Relaxed structures from a DFT study of the Σ99 (7 7 10)[1-10] symmetric tilt grain boundary in bcc W

They can include metastable forms and reference structures, such as a clean host or a free molecule. Learned potentials proposed many of the starting structures, and made any amorphous part.

One form of the boundary (W112), relaxed in r2SCAN:
112
Lattice="4.4816 0 0 0 15.7655 0 0 0 25.7105" pbc="T T T"
W 3.361 10.156 0.184
W 1.12 3.603 0.334
W 3.361 12.894 0.542
W 1.12 6.379 0.881
W 3.361 15.596 1.032
W 1.12 9.032 1.407
W 3.361 2.464 1.469
W 3.361 5.153 1.734
W 1.12 11.767 1.68
W 1.12 14.535 2.15
W 3.361 8.04 2.646
W 1.12 1.408 2.659
W 3.361 10.679 2.86
W 1.12 4.104 2.956
W 3.361 13.388 3.156
W 3.361 0.381 3.878
W 3.361 3.058 4.145
W 3.361 5.812 4.109
W 1.12 9.709 4.247
W 1.12 12.347 4.231
W 1.12 7.085 4.829
W 1.12 14.968 4.933
W 1.12 1.826 5.515
W 1.12 4.464 5.532
W 3.361 10.941 5.617
W 3.361 13.695 5.653
W 3.361 8.264 5.885
W 3.361 5.506 6.607
W 1.12 11.987 6.807
W 3.361 2.796 6.903
W 3.361 0.158 7.116
W 1.12 9.291 7.103
W 1.12 6.653 7.612
W 3.361 13.036 8.028
W 1.12 3.884 8.083
W 3.361 10.346 8.294
W 1.12 1.149 8.356
W 3.361 7.713 8.73
W 1.12 14.262 8.882
W 3.361 5.011 9.221
W 1.12 11.486 9.428
W 3.361 2.274 9.579
W 1.12 8.789 9.882
W 3.361 15.352 9.993
W 1.12 6.109 10.338
W 3.361 12.62 10.557
W 1.12 3.375 10.731
W 3.361 9.881 11.01
W 1.12 0.68 11.131
W 3.361 7.203 11.487
W 1.12 13.767 11.607
W 3.361 4.508 11.887
W 1.12 11.029 12.061
W 3.361 1.774 12.28
W 1.12 8.297 12.625
W 3.361 14.86 12.736
W 1.12 5.609 13.039
W 3.361 12.162 13.19
W 1.12 2.871 13.397
W 3.361 9.386 13.736
W 1.12 0.169 13.888
W 3.361 6.734 14.262
W 1.12 13.302 14.324
W 3.361 3.999 14.535
W 1.12 10.612 14.589
W 3.361 1.23 15.006
W 1.12 7.725 15.502
W 3.361 14.358 15.515
W 1.12 5.087 15.715
W 3.361 11.661 15.811
W 1.12 2.377 16.011
W 1.12 15.384 16.733
W 1.12 9.954 16.964
W 1.12 12.707 17.001
W 3.361 3.418 17.086
W 3.361 6.057 17.103
W 3.361 8.68 17.684
W 3.361 0.798 17.789
W 3.361 11.301 18.387
W 3.361 13.94 18.371
W 1.12 2.071 18.509
W 1.12 4.824 18.472
W 1.12 7.501 18.74
W 1.12 10.26 19.462
W 3.361 3.779 19.662
W 1.12 12.97 19.758
W 3.361 6.475 19.959
W 1.12 15.608 19.971
W 3.361 9.113 20.468
W 1.12 2.73 20.884
W 3.361 11.882 20.938
W 1.12 5.419 21.149
W 3.361 14.617 21.211
W 1.12 8.052 21.585
W 3.361 1.504 21.737
W 1.12 10.754 22.076
W 3.361 4.279 22.283
W 1.12 13.492 22.434
W 3.361 6.977 22.738
W 1.12 0.414 22.848
W 3.361 9.656 23.193
W 1.12 3.146 23.413
W 3.361 12.391 23.586
W 1.12 5.884 23.866
W 3.361 15.085 23.986
W 1.12 8.563 24.342
W 3.361 1.999 24.463
W 1.12 11.258 24.742
W 3.361 4.737 24.916
W 1.12 13.992 25.135
W 3.361 7.469 25.48
W 1.12 0.906 25.591

One form of the boundary (W116), relaxed in r2SCAN:
116
Lattice="4.4816 0 0 0 15.7655 0 0 0 26.5812" pbc="T T T"
W 0 4.066 0.001
W 2.241 13.292 0.144
W 0 6.756 0.392
W 2.241 0.239 0.665
W 0 9.445 0.694
W 2.241 2.97 1.124
W 0 12.198 1.209
W 2.241 5.66 1.576
W 0 14.867 1.827
W 2.241 8.31 1.888
W 2.241 10.983 2.062
W 0 1.881 2.223
W 0 4.597 2.739
W 2.241 13.851 2.968
W 0 7.243 3.124
W 2.241 0.762 3.34
W 0 9.968 3.322
W 2.241 3.524 3.869
W 2.241 6.184 4.391
W 2.241 11.691 4.416
W 2.241 8.906 4.522
W 0 15.515 4.483
W 0 2.379 4.845
W 0 13.001 5.1
W 0 5.09 5.644
W 0 7.838 5.845
W 2.241 1.213 5.947
W 0 10.474 5.859
W 2.241 14.29 6.109
W 2.241 3.793 6.644
W 2.241 11.596 6.922
W 2.241 8.937 7.245
W 2.241 6.327 7.339
W 0 15.397 7.338
W 0 2.454 7.374
W 0 12.77 7.876
W 0 9.998 8.4
W 2.241 0.748 8.538
W 0 7.278 8.609
W 0 4.619 8.89
W 2.241 13.843 8.984
W 2.241 11.132 9.504
W 0 1.781 9.784
W 2.241 8.385 9.834
W 2.241 5.637 10.082
W 0 14.895 10.128
W 0 12.224 10.598
W 2.241 2.981 10.68
W 0 9.497 11.007
W 2.241 0.248 11.254
W 0 6.781 11.307
W 2.241 13.319 11.718
W 0 4.079 11.755
W 2.241 10.604 12.154
W 0 1.351 12.376
W 2.241 7.895 12.484
W 2.241 5.205 12.816
W 0 14.426 12.845
W 0 11.7 13.292
W 2.241 2.473 13.434
W 0 9.01 13.683
W 0 6.321 13.985
W 2.241 15.526 13.955
W 2.241 12.795 14.415
W 0 3.567 14.5
W 2.241 10.106 14.866
W 0 0.898 15.118
W 2.241 7.455 15.178
W 2.241 4.782 15.352
W 0 13.885 15.514
W 0 11.169 16.03
W 2.241 1.915 16.258
W 0 8.522 16.414
W 0 5.798 16.612
W 2.241 15.004 16.631
W 2.241 12.242 17.16
W 2.241 4.074 17.707
W 2.241 9.582 17.682
W 0 0.251 17.774
W 2.241 6.86 17.813
W 0 13.386 18.136
W 0 2.765 18.391
W 0 10.676 18.935
W 0 5.292 19.149
W 0 7.927 19.135
W 2.241 14.552 19.238
W 2.241 1.475 19.4
W 2.241 11.972 19.934
W 2.241 4.17 20.212
W 2.241 6.828 20.535
W 0 0.369 20.628
W 2.241 9.439 20.63
W 0 13.311 20.664
W 0 2.995 21.166
W 0 5.768 21.69
W 2.241 15.018 21.829
W 0 8.487 21.899
W 0 11.146 22.18
W 2.241 1.922 22.274
W 2.241 4.633 22.794
W 2.241 7.381 23.125
W 0 13.984 23.075
W 0 0.871 23.419
W 2.241 10.129 23.372
W 0 3.542 23.888
W 2.241 12.785 23.971
W 0 6.268 24.298
W 2.241 15.517 24.544
W 0 8.985 24.598
W 2.241 2.447 25.008
W 0 11.687 25.046
W 2.241 5.162 25.445
W 0 14.414 25.666
W 2.241 7.87 25.775
W 0 1.34 26.135
W 2.241 10.561 26.107

One form of the boundary (W112), relaxed in r2SCAN:
112
Lattice="4.4816 0 0 0 15.7655 0 0 0 25.7539" pbc="T T T"
W 2.241 5.486 0.105
W 0 14.689 0.323
W 0 1.665 0.629
W 2.241 8.177 0.631
W 2.241 10.9 1.135
W 0 4.395 1.235
W 2.241 13.573 1.517
W 0 7.061 1.738
W 2.241 0.523 1.772
W 2.241 3.322 2.309
W 0 9.826 2.258
W 0 12.481 2.731
W 2.241 5.932 2.904
W 0 15.145 2.977
W 0 2.077 3.119
W 2.241 8.666 3.281
W 2.241 11.458 3.956
W 0 4.93 4.206
W 2.241 14.14 4.214
W 2.241 1.101 4.306
W 0 7.579 4.363
W 0 10.289 5.029
W 0 2.553 5.507
W 0 12.986 5.611
W 0 15.653 5.613
W 2.241 6.342 5.752
W 2.241 9.062 5.8
W 2.241 3.724 6.268
W 2.241 0.933 6.879
W 0 7.462 7.009
W 2.241 13.976 7.019
W 2.241 11.32 7.259
W 0 4.82 7.387
W 0 2.058 7.968
W 2.241 8.483 8.221
W 0 15.044 8.242
W 2.241 5.833 8.547
W 0 12.316 8.507
W 2.241 3.184 9.004
W 0 9.69 9.115
W 2.241 0.427 9.424
W 0 6.953 9.695
W 2.241 13.445 9.729
W 0 4.278 10.138
W 2.241 10.779 10.197
W 0 1.552 10.563
W 2.241 8.064 10.808
W 0 14.555 10.871
W 2.241 5.366 11.277
W 0 11.863 11.33
W 2.241 2.673 11.701
W 0 9.192 11.872
W 2.241 15.702 12.044
W 0 6.473 12.398
W 2.241 12.956 12.451
W 0 3.776 12.85
W 2.241 10.28 12.982
W 0 1.077 13.2
W 2.241 7.589 13.508
W 0 14.1 13.506
W 2.241 4.865 14.012
W 0 11.37 14.112
W 2.241 2.193 14.394
W 0 8.704 14.615
W 2.241 15.243 14.649
W 0 5.939 15.135
W 2.241 12.444 15.186
W 0 3.285 15.608
W 2.241 9.834 15.78
W 0 0.621 15.854
W 0 13.688 15.996
W 2.241 7.1 16.158
W 2.241 4.307 16.833
W 2.241 1.625 17.091
W 0 10.835 17.083
W 0 8.187 17.24
W 2.241 14.664 17.183
W 0 5.477 17.906
W 0 13.213 18.384
W 0 0.113 18.49
W 0 2.779 18.488
W 2.241 9.423 18.629
W 2.241 6.704 18.677
W 2.241 12.042 19.145
W 2.241 14.832 19.756
W 2.241 1.789 19.896
W 0 8.303 19.886
W 2.241 4.446 20.136
W 0 10.946 20.264
W 0 13.707 20.845
W 0 0.721 21.119
W 2.241 7.283 21.098
W 0 3.449 21.384
W 2.241 9.932 21.424
W 2.241 12.581 21.881
W 0 6.076 21.992
W 2.241 15.338 22.301
W 2.241 2.321 22.605
W 0 8.813 22.572
W 0 11.487 23.015
W 2.241 4.987 23.074
W 0 14.214 23.44
W 0 1.21 23.748
W 2.241 7.701 23.685
W 0 3.902 24.207
W 2.241 10.4 24.154
W 2.241 13.093 24.578
W 0 6.573 24.749
W 2.241 0.063 24.921
W 2.241 2.809 25.328
W 0 9.292 25.275
W 0 11.989 25.727

One form of the boundary (W226), relaxed in r2SCAN:
226
Lattice="8.9633 0 0 4.4816 15.7655 0 0 0 25.9597" pbc="T T T"
W 5.604 9.605 0.126
W 10.082 9.606 0.125
W 3.366 3.116 0.373
W 7.839 3.116 0.376
W 5.612 12.315 0.546
W 10.075 12.315 0.547
W 3.362 5.838 0.803
W 7.843 5.843 0.803
W 5.613 15.051 1.019
W 10.073 15.054 1.017
W 3.362 8.51 1.268
W 7.843 8.517 1.271
W 1.121 1.991 1.506
W 5.602 1.989 1.498
W 3.362 11.169 1.691
W 7.843 11.19 1.708
W 5.601 4.706 1.891
W 10.085 4.707 1.891
W 12.325 13.904 2.013
W 7.843 13.957 2.155
W 5.605 7.43 2.427
W 10.081 7.431 2.428
W 3.362 0.904 2.638
W 7.843 0.895 2.633
W 5.607 10.086 2.85
W 10.079 10.085 2.85
W 3.362 3.587 3.039
W 7.842 3.596 3.034
W 5.623 12.807 3.182
W 10.063 12.807 3.181
W 3.361 6.363 3.54
W 7.844 6.364 3.543
W 5.629 15.582 3.768
W 10.057 15.581 3.766
W 3.361 8.973 4.096
W 7.843 8.995 4.094
W 5.588 2.45 4.236
W 1.134 2.45 4.238
W 3.362 11.642 4.339
W 5.599 5.153 4.432
W 10.087 5.154 4.431
W 7.843 11.708 4.364
W 12.324 14.335 4.487
W 7.843 14.544 4.884
W 5.611 8.016 5.338
W 10.075 8.016 5.341
W 7.842 1.529 5.423
W 3.362 1.43 5.498
W 3.362 4.161 5.641
W 7.842 4.154 5.648
W 5.61 10.636 5.578
W 10.076 10.636 5.578
W 5.589 13.32 5.703
W 10.096 13.32 5.703
W 5.605 5.833 6.817
W 10.08 5.832 6.817
W 12.324 15.055 6.784
W 1.132 3.141 6.95
W 12.325 12.381 6.923
W 7.843 12.45 6.942
W 5.589 3.142 6.951
W 3.362 9.724 6.982
W 7.843 9.765 6.997
W 1.276 0.512 7.201
W 5.449 0.512 7.206
W 3.361 7.07 7.566
W 7.843 7.084 7.572
W 5.618 13.664 8.202
W 10.068 13.667 8.203
W 3.362 4.388 8.258
W 7.842 4.398 8.266
W 5.602 10.952 8.349
W 10.084 10.954 8.349
W 3.362 1.667 8.491
W 7.839 1.699 8.494
W 5.602 8.27 8.639
W 10.083 8.272 8.637
W 7.844 14.786 9.103
W 12.325 14.728 9.236
W 5.601 5.506 9.332
W 10.085 5.506 9.331
W 7.843 12.004 9.565
W 12.324 11.981 9.571
W 1.121 2.759 9.685
W 5.6 2.76 9.694
W 3.361 9.306 9.854
W 7.843 9.316 9.853
W 1.137 0.131 10.192
W 5.586 0.131 10.197
W 3.36 6.664 10.348
W 7.843 6.665 10.349
W 5.606 13.129 10.718
W 10.079 13.131 10.72
W 3.363 3.913 10.857
W 7.84 3.916 10.859
W 5.603 10.404 11.051
W 10.082 10.403 11.051
W 3.364 1.224 11.293
W 7.84 1.216 11.282
W 5.603 7.749 11.48
W 10.082 7.75 11.48
W 7.843 14.267 11.776
W 12.324 14.255 11.822
W 5.601 5.047 11.975
W 10.084 5.051 11.97
W 3.362 11.521 12.211
W 7.842 11.526 12.204
W 1.12 2.34 12.389
W 5.601 2.332 12.425
W 3.363 8.831 12.64
W 7.841 8.832 12.64
W 5.606 15.376 12.891
W 10.08 15.377 12.902
W 3.363 6.16 13.105
W 7.841 6.161 13.106
W 5.606 12.65 13.356
W 10.079 12.649 13.353
W 3.37 3.451 13.527
W 7.833 3.451 13.526
W 5.602 9.923 13.783
W 10.083 9.927 13.783
W 3.371 0.711 13.997
W 7.831 0.715 13.998
W 10.083 7.255 14.248
W 5.602 7.248 14.251
W 7.843 13.776 14.478
W 12.324 13.775 14.485
W 5.602 4.575 14.687
W 10.083 4.596 14.671
W 3.36 11.059 14.871
W 7.843 11.06 14.87
W 1.12 1.861 14.993
W 5.602 1.809 15.135
W 3.364 8.335 15.407
W 7.84 8.335 15.407
W 5.602 14.871 15.613
W 10.083 14.861 15.618
W 3.365 5.68 15.83
W 7.838 5.68 15.83
W 5.602 12.169 16.014
W 10.083 12.179 16.018
W 3.382 2.958 16.161
W 7.822 2.959 16.162
W 5.601 9.401 16.523
W 10.084 9.402 16.52
W 3.388 0.184 16.746
W 7.816 0.183 16.748
W 5.602 6.771 17.074
W 10.084 6.792 17.076
W 7.857 13.316 17.216
W 12.31 13.315 17.218
W 5.602 4.058 17.344
W 10.083 4.124 17.319
W 3.358 10.612 17.411
W 7.846 10.612 17.411
W 1.121 1.43 17.467
W 5.601 1.222 17.864
W 3.369 7.75 18.321
W 7.834 7.749 18.318
W 5.603 14.236 18.403
W 10.083 14.336 18.478
W 3.369 5.13 18.558
W 7.835 5.13 18.558
W 5.603 11.611 18.628
W 10.083 11.604 18.621
W 3.348 2.445 18.683
W 7.856 2.445 18.683
W 1.12 0.711 19.763
W 3.365 9.934 19.797
W 7.84 9.933 19.797
W 5.602 3.315 19.921
W 1.12 3.384 19.903
W 7.856 12.624 19.931
W 12.313 12.625 19.93
W 5.602 6.001 19.977
W 10.083 6.041 19.962
W 7.996 15.254 20.186
W 12.168 15.254 20.181
W 10.084 8.696 20.546
W 5.602 8.682 20.552
W 3.377 2.098 21.183
W 7.827 2.101 21.182
W 5.603 11.368 21.245
W 10.083 11.377 21.237
W 3.361 4.812 21.329
W 7.843 4.814 21.329
W 5.606 14.067 21.473
W 10.083 14.099 21.471
W 3.362 7.494 21.617
W 7.843 7.496 21.619
W 5.601 0.979 22.083
W 1.12 1.038 22.216
W 3.36 10.26 22.311
W 7.844 10.26 22.312
W 5.602 3.762 22.545
W 1.12 3.784 22.551
W 7.845 13.006 22.674
W 12.324 13.006 22.665
W 5.602 6.449 22.833
W 10.084 6.46 22.834
W 7.859 15.634 23.177
W 12.308 15.634 23.172
W 5.602 9.1 23.329
W 10.085 9.101 23.328
W 3.366 2.634 23.7
W 7.839 2.636 23.698
W 5.604 11.849 23.839
W 10.082 11.853 23.837
W 3.363 5.362 24.031
W 7.842 5.362 24.031
W 5.605 14.55 24.262
W 10.081 14.541 24.273
W 3.363 8.015 24.459
W 7.842 8.017 24.46
W 1.121 1.511 24.801
W 5.602 1.499 24.756
W 3.361 10.715 24.949
W 7.844 10.719 24.954
W 5.603 4.239 25.184
W 10.083 4.245 25.191
W 7.843 13.434 25.405
W 12.324 13.425 25.369
W 5.604 6.934 25.62
W 10.082 6.935 25.62
W 3.365 0.388 25.881
W 7.839 0.389 25.87

The cleaved cell (W112, net moment 0.7 μB), relaxed in r2SCAN:
112
Lattice="4.4816 0 0 0 15.7655 0 0 0 38.7105" pbc="T T F"
W 3.363 5.454 7.027
W 1.122 11.959 7.204
W 3.363 2.773 7.386
W 1.122 9.255 7.578
W 3.363 0.059 7.769
W 1.122 6.556 7.978
W 3.363 13.095 8.121
W 1.122 3.886 8.33
W 3.363 10.392 8.513
W 1.122 1.189 8.725
W 3.363 7.743 8.909
W 1.122 14.284 9.06
W 3.363 5.034 9.483
W 1.122 11.547 9.634
W 3.363 2.333 9.886
W 1.122 8.833 10.113
W 3.363 15.373 10.291
W 1.122 6.138 10.596
W 3.363 12.667 10.726
W 1.122 3.426 11.021
W 3.363 9.925 11.229
W 1.122 0.71 11.427
W 3.363 7.249 11.743
W 1.122 13.795 11.86
W 3.363 4.549 12.189
W 1.122 11.065 12.303
W 3.363 1.804 12.593
W 1.122 8.33 12.886
W 3.363 14.872 13.017
W 1.122 5.642 13.322
W 3.363 12.185 13.418
W 1.122 2.9 13.69
W 3.363 9.42 13.987
W 1.122 0.19 14.173
W 3.363 6.769 14.536
W 1.122 13.322 14.576
W 3.363 4.026 14.819
W 1.122 10.645 14.826
W 3.363 1.256 15.282
W 1.122 7.762 15.727
W 3.363 14.374 15.764
W 1.122 5.114 15.986
W 3.363 11.688 16.045
W 1.122 2.402 16.297
W 1.122 15.398 16.989
W 1.122 9.968 17.201
W 1.122 12.726 17.247
W 3.363 3.438 17.377
W 3.363 6.072 17.351
W 3.363 8.691 17.917
W 3.363 0.799 18.061
W 3.363 11.298 18.63
W 3.363 13.934 18.625
W 1.122 4.803 18.741
W 1.122 2.062 18.796
W 1.122 7.494 18.969
W 1.122 10.265 19.699
W 3.363 3.764 19.951
W 1.122 12.976 20.004
W 3.363 6.465 20.209
W 1.122 15.609 20.258
W 3.363 9.106 20.701
W 1.122 2.726 21.17
W 3.363 11.887 21.182
W 1.122 5.412 21.418
W 3.363 14.624 21.48
W 1.122 8.051 21.823
W 3.363 1.51 22.037
W 1.122 10.762 22.31
W 3.363 4.276 22.583
W 1.122 13.496 22.694
W 3.363 6.963 22.98
W 1.122 0.416 23.131
W 3.363 9.66 23.418
W 1.122 3.15 23.709
W 3.363 12.398 23.831
W 1.122 5.867 24.115
W 3.363 15.083 24.254
W 1.122 8.553 24.54
W 3.363 2.008 24.754
W 1.122 11.266 24.973
W 3.363 4.742 25.241
W 1.122 13.98 25.395
W 3.363 7.447 25.672
W 1.122 0.904 25.863
W 3.363 10.161 26.089
W 1.122 3.625 26.35
W 3.363 12.873 26.517
W 1.122 6.353 26.82
W 3.363 15.583 26.998
W 1.122 9.052 27.258
W 3.363 2.508 27.48
W 1.122 11.76 27.679
W 3.363 5.232 27.951
W 1.122 14.463 28.128
W 3.363 7.947 28.396
W 1.122 1.408 28.606
W 3.363 10.664 28.811
W 1.122 4.117 29.046
W 3.363 13.359 29.232
W 1.122 6.846 29.617
W 3.363 0.306 29.805
W 1.122 9.522 29.97
W 3.363 2.962 30.18
W 1.122 12.213 30.377
W 3.363 5.666 30.555
W 1.122 14.887 30.74
W 3.363 8.38 30.914
W 1.122 1.833 31.127
W 3.363 11.092 31.312
W 1.122 4.545 31.481
W 3.363 13.775 31.684

The cleaved cell (W112), relaxed in r2SCAN:
112
Lattice="4.4816 0 0 0 15.7655 0 0 0 38.7105" pbc="T T F"
W 3.363 10.77 6.663
W 3.363 8.092 7.054
W 3.363 5.447 7.471
W 1.122 11.919 7.582
W 3.363 2.778 7.887
W 1.122 9.255 7.973
W 3.363 0.072 8.275
W 1.122 6.569 8.404
W 3.363 13.127 8.6
W 1.122 3.891 8.842
W 3.363 10.409 9.101
W 1.122 1.189 9.244
W 3.363 7.714 9.565
W 1.122 14.258 9.574
W 3.363 5.029 9.996
W 1.122 11.53 10.15
W 3.363 2.332 10.4
W 1.122 8.81 10.678
W 3.363 15.379 10.797
W 1.122 6.124 11.132
W 3.363 12.674 11.248
W 1.122 3.418 11.537
W 3.363 9.916 11.815
W 1.122 0.702 11.939
W 3.363 7.224 12.31
W 1.122 13.791 12.368
W 3.363 4.539 12.712
W 1.122 11.068 12.822
W 3.363 1.798 13.108
W 1.122 8.32 13.43
W 3.363 14.876 13.539
W 1.122 5.627 13.847
W 3.363 12.199 13.942
W 1.122 2.891 14.206
W 3.363 9.424 14.518
W 1.122 0.187 14.686
W 3.363 6.761 15.06
W 1.122 13.323 15.096
W 3.363 4.02 15.339
W 1.122 10.65 15.349
W 3.363 1.254 15.805
W 1.122 7.745 16.274
W 3.363 14.379 16.292
W 1.122 5.102 16.508
W 3.363 11.692 16.574
W 1.122 2.395 16.813
W 1.122 15.401 17.515
W 1.122 9.971 17.725
W 1.122 12.722 17.768
W 3.363 3.432 17.898
W 3.363 6.063 17.899
W 3.363 8.691 18.443
W 3.363 0.808 18.588
W 3.363 11.31 19.152
W 3.363 13.949 19.156
W 1.122 2.082 19.314
W 1.122 4.838 19.26
W 1.122 7.517 19.515
W 1.122 10.275 20.224
W 3.363 3.79 20.466
W 1.122 12.99 20.522
W 3.363 6.488 20.75
W 1.122 15.624 20.765
W 3.363 9.126 21.241
W 1.122 2.751 21.688
W 3.363 11.897 21.706
W 1.122 5.432 21.949
W 3.363 14.635 22.002
W 1.122 8.072 22.363
W 3.363 1.529 22.547
W 1.122 10.779 22.836
W 3.363 4.298 23.106
W 1.122 13.512 23.205
W 3.363 6.982 23.511
W 1.122 0.436 23.637
W 3.363 9.674 23.953
W 1.122 3.173 24.224
W 3.363 12.401 24.358
W 1.122 5.897 24.649
W 3.363 15.1 24.763
W 1.122 8.577 25.084
W 3.363 2.028 25.265
W 1.122 11.284 25.503
W 3.363 4.766 25.766
W 1.122 14.004 25.89
W 3.363 7.477 26.232
W 1.122 0.923 26.368
W 3.363 10.171 26.666
W 1.122 3.639 26.861
W 3.363 12.888 27.014
W 1.122 6.377 27.371
W 3.363 15.599 27.501
W 1.122 9.095 27.817
W 3.363 2.522 27.994
W 1.122 11.8 28.192
W 3.363 5.241 28.47
W 1.122 14.499 28.631
W 3.363 7.958 29.044
W 1.122 1.415 29.116
W 3.363 10.661 29.374
W 1.122 4.128 29.556
W 3.363 13.351 29.65
W 1.122 6.843 30.023
W 3.363 0.277 30.341
W 1.122 9.584 30.342
W 3.363 2.961 30.681
W 1.122 12.305 30.889
W 3.363 5.642 31.038
W 1.122 14.89 31.257
W 1.122 1.838 31.628
W 1.122 4.543 31.987
W 3.363 13.574 32.048
